Relaxed crystal structures

Ga2SiN3 (I-4m2), relaxed in r2SCAN:
{"group": "I-4m2", "cell": {"a": 3.111, "c": 13.477}, "sites": [["Ga", "4e", 0, 0, 0.3355], ["Si", "2a", 0, 0, 0], ["N", "2c", 0, 0.5, 0.25], ["N", "4f", 0, 0.5, 0.5716]]}

Ga2SiN3 (Pnnm), relaxed in r2SCAN:
{"group": "Pnnm", "cell": {"a": 18.283, "b": 4.989, "c": 3.033}, "sites": [["Ga", "4g", 0.0654, 0.049, 0], ["Ga", "4g", 0.2213, 0.0583, 0.5], ["Si", "4g", 0.1275, 0.5499, 0.5], ["N", "4g", 0.0943, 0.4278, 0], ["N", "4g", 0.1249, 0.9025, 0.5], ["N", "4g", 0.2215, 0.4483, 0.5]]}

Ga2SiN3 (P-3m1), relaxed in r2SCAN:
{"group": "P-3m1", "cell": {"a": 3.04, "c": 17.375}, "sites": [["Ga", "2c", 0, 0, 0.0706], ["N", "2d", "1/3", "2/3", 0.119], ["Ga", "2d", "1/3", "2/3", 0.2258], ["N", "2c", 0, 0, 0.2732], ["Si", "2c", 0, 0, 0.3738], ["N", "2d", "1/3", "2/3", 0.4003]]}

Ga2SiN3 (P31m), relaxed in r2SCAN:
{"group": "P31m", "cell": {"a": 5.513, "c": 5.076}, "sites": [["Ga", "1a", 0, 0, 0.1], ["Si", "2b", "1/3", "2/3", 0.1255], ["N", "3c", 0.4733, 0, -0.0015], ["Ga", "3c", 0.3432, 0, 0.6355], ["N", "1a", 0, 0, 0.7042], ["N", "2b", "1/3", "2/3", 0.4743]]}

NaGa3Si2N6 (P31m), relaxed in r2SCAN:
{"group": "P31m", "cell": {"a": 5.507, "c": 5.004}, "sites": [["Na", "1a", 0, 0, 0.1], ["Si", "2b", "1/3", "2/3", 0.1281], ["N", "3c", 0.4391, 0, 0.0094], ["Ga", "3c", 0.3401, 0, 0.633], ["N", "1a", 0, 0, 0.5827], ["N", "2b", "1/3", "2/3", 0.4798]]}

Ga2SiN3 (Imm2), relaxed in r2SCAN:
{"group": "Imm2", "cell": {"a": 18.366, "b": 3.033, "c": 4.995}, "sites": [["Ga", "4c", 0.0663, 0, 0.049], ["Ga", "4c", 0.2212, 0.5, 0.06], ["Si", "4c", 0.1284, 0.5, 0.5509], ["N", "4c", 0.0958, 0, 0.4292], ["N", "4c", 0.1251, 0.5, 0.9032], ["N", "4c", 0.2221, 0.5, 0.4498]]}

Ga2SiN3 (Pmn21), relaxed in r2SCAN:
{"group": "Pmn2_1", "cell": {"a": 3.039, "b": 18.26, "c": 5.028}, "sites": [["Si", "2a", 0, 0.03, 0.96], ["N", "2a", 0, -0.0028, 0.6268], ["Ga", "2a", 0, 0.1615, -0.0132], ["N", "2a", 0, 0.1894, 0.3679], ["Si", "2a", 0.5, 0.2224, 0.489], ["N", "2a", 0.5, 0.2203, 0.8399], ["Ga", "2a", 0.5, 0.317, -0.0023], ["N", "2a", 0.5, 0.3167, 0.385], ["Ga", "2a", 0, 0.3719, 0.503], ["N", "2a", 0, 0.3732, 0.8847], ["Ga", "2a", 0, 0.4733, 0.0036], ["N", "2a", 0, 0.472, 0.3844]]}

Ga2SiN3 (Cm), relaxed in r2SCAN:
{"group": "Cm", "cell": {"a": 5.519, "b": 9.555, "c": 5.261, "beta": 110}, "sites": [["Ga", "2a", 0.044, 0, 0.133], ["Ga", "2a", 0.5589, 0, 0.6898], ["Ga", "4b", 0.061, 0.1591, 0.697], ["Si", "4b", 0.0663, 0.3329, 0.1988], ["N", "2a", 0.5878, 0, 0.0774], ["N", "4b", 0.247, 0.2196, 0.0794], ["N", "4b", 0.1795, 0.3317, 0.5507], ["N", "2a", 0.1792, 0, 0.534]]}

Ga2SiN3 (Pmc21), relaxed in r2SCAN:
{"group": "Pmc2_1", "cell": {"a": 3.035, "b": 18.276, "c": 4.977}, "sites": [["Ga", "2a", 0, 0.107, 0.951], ["N", "2a", 0, 0.0816, 0.565], ["Si", "2b", 0.5, 0.0457, 0.4546], ["N", "2b", 0.5, 0.0456, 0.0937], ["Ga", "2a", 0, 0.2375, 0.0525], ["N", "2a", 0, 0.2668, 0.4311], ["Si", "2b", 0.5, 0.2997, 0.5535], ["N", "2b", 0.5, 0.297, 0.9064], ["Ga", "2b", 0.5, 0.3938, 0.0623], ["N", "2b", 0.5, 0.3939, 0.4518], ["Ga", "2a", 0, 0.4496, 0.5671], ["N", "2a", 0, 0.4504, 0.9515]]}

Ga2SiN3 (P21/c), relaxed in r2SCAN:
{"group": "P2_1/c", "cell": {"a": 6.186, "b": 4.994, "c": 18.211, "beta": 99.38}, "sites": [["Ga", "4e", 0.0374, 0.0685, 0.065], ["Ga", "4e", 0.5299, 0.0674, 0.0657], ["N", "4e", 0.0643, 0.4389, 0.0892], ["N", "4e", 0.5314, 0.434, 0.0959], ["Si", "4e", 0.3101, 0.5646, 0.1256], ["Ga", "4e", 0.8143, 0.5672, 0.1218], ["N", "4e", 0.3123, 0.9142, 0.1243], ["N", "4e", 0.8141, 0.9557, 0.1312], ["Ga", "4e", 0.3585, 0.0668, 0.2205], ["Si", "4e", 0.8649, 0.0643, 0.2224], ["N", "4e", 0.3466, 0.4647, 0.2277], ["N", "4e", 0.8861, 0.4197, 0.233]]}

Ga2SiN3 (C2/m), relaxed in r2SCAN:
{"group": "C2/m", "cell": {"a": 19.037, "b": 3.055, "c": 4.986, "beta": 104.63}, "sites": [["Ga", "4i", 0.0647, 0, 0.0119], ["Ga", "4i", 0.2193, 0.5, 0.175], ["Si", "4i", 0.1274, 0.5, 0.5744], ["N", "4i", 0.0947, 0, 0.6644], ["N", "4i", 0.1228, 0.5, 0.217], ["N", "4i", 0.2201, 0.5, 0.7553]]}

Al2SiN3 (Pnnm), relaxed in r2SCAN:
{"group": "Pnnm", "cell": {"a": 18.287, "b": 4.884, "c": 2.996}, "sites": [["Al", "4g", 0.0696, 0.0527, 0], ["Al", "4g", 0.2223, 0.0626, 0.5], ["Si", "4g", 0.1297, 0.5564, 0.5], ["N", "4g", 0.0959, 0.4295, 0], ["N", "4g", 0.1275, 0.9156, 0.5], ["N", "4g", 0.2242, 0.4515, 0.5]]}

Al2SiN3 (Pmn21), relaxed in r2SCAN:
{"group": "Pmn2_1", "cell": {"a": 3.006, "b": 18.114, "c": 4.903}, "sites": [["Si", "2a", 0, 0.0328, 0.96], ["N", "2a", 0, -0.0036, 0.6267], ["Al", "2a", 0, 0.1685, -0.0047], ["N", "2a", 0, 0.1943, 0.3722], ["Si", "2a", 0.5, 0.2276, 0.4987], ["N", "2a", 0.5, 0.2257, 0.8574], ["Al", "2a", 0.5, 0.322, 0.0047], ["N", "2a", 0.5, 0.3233, 0.393], ["Al", "2a", 0, 0.3754, 0.5102], ["N", "2a", 0, 0.3754, 0.8932], ["Al", "2a", 0, 0.474, 0.0099], ["N", "2a", 0, 0.4738, 0.393]]}
